Relaxed surfaces of Lu3Sb2Se (Immm)

Miller indices refer to the conventional cell with roughly a = 4.2 Å, b = 5.9 Å, c = 12.6 Å. A slab's termination, or an adsorbate's site, needn't be the most stable one. Unless it was free, the lattice is the bulk crystal's, which may come from another functional.

A (103) slab (15 Lu, 10 Sb and 5 Se atoms), relaxed in r2SCAN:
30
Lattice="5.9429 0 0 -2.9714 8.8885 0 0 0 27.1899" pbc="T T F"
Sb 2.971 0.001 7.408
Sb 2.971 5.895 7.418
Se 0 2.908 7.748
Lu 0 5.864 7.782
Lu 0 0.003 7.897
Lu 2.971 2.943 7.864
Lu 0 2.881 10.646
Lu 2.971 5.949 10.619
Lu 0 8.855 10.55
Se 2.971 8.853 10.64
Sb 2.971 2.949 10.72
Sb 0 5.886 10.654
Lu 2.971 8.787 13.499
Sb 0 8.881 13.549
Sb 0 2.914 13.641
Lu 0 5.897 13.595
Se 2.971 5.897 13.595
Lu 2.971 3.007 13.691
Lu 2.971 0.025 16.544
Se 2.971 2.941 16.55
Sb 0 5.909 16.536
Sb 2.971 8.845 16.47
Lu 0 2.94 16.64
Lu 2.971 5.845 16.571
Lu 2.971 2.903 19.293
Lu 2.971 8.851 19.326
Lu 0 5.93 19.407
Se 0 8.886 19.442
Sb 0 2.904 19.782
Sb 2.971 5.899 19.772

A (010) slab (15 Lu, 10 Sb and 5 Se atoms), relaxed in r2SCAN:
30
Lattice="4.1951 0 0 0 12.5551 0 0 0 27.1258" pbc="T T F"
Sb 2.098 2.119 7.424
Sb 2.098 10.436 7.424
Se 2.098 6.278 7.637
Lu 0 4.213 7.791
Lu 0 8.342 7.791
Lu 0 0 7.857
Se 0 0 10.63
Lu 2.098 2.02 10.563
Sb 0 4.161 10.636
Lu 2.098 6.278 10.644
Sb 0 8.394 10.636
Lu 2.098 10.535 10.563
Lu 0 0 13.563
Sb 2.098 2.112 13.563
Lu 0 4.246 13.563
Se 2.098 6.278 13.563
Lu 0 8.309 13.563
Sb 2.098 10.443 13.563
Se 0 0 16.496
Sb 0 4.161 16.49
Lu 2.098 6.278 16.482
Sb 0 8.394 16.49
Lu 2.098 2.02 16.563
Lu 2.098 10.535 16.563
Lu 0 0 19.269
Lu 0 4.213 19.335
Lu 0 8.342 19.335
Se 2.098 6.278 19.488
Sb 2.098 2.119 19.702
Sb 2.098 10.436 19.702
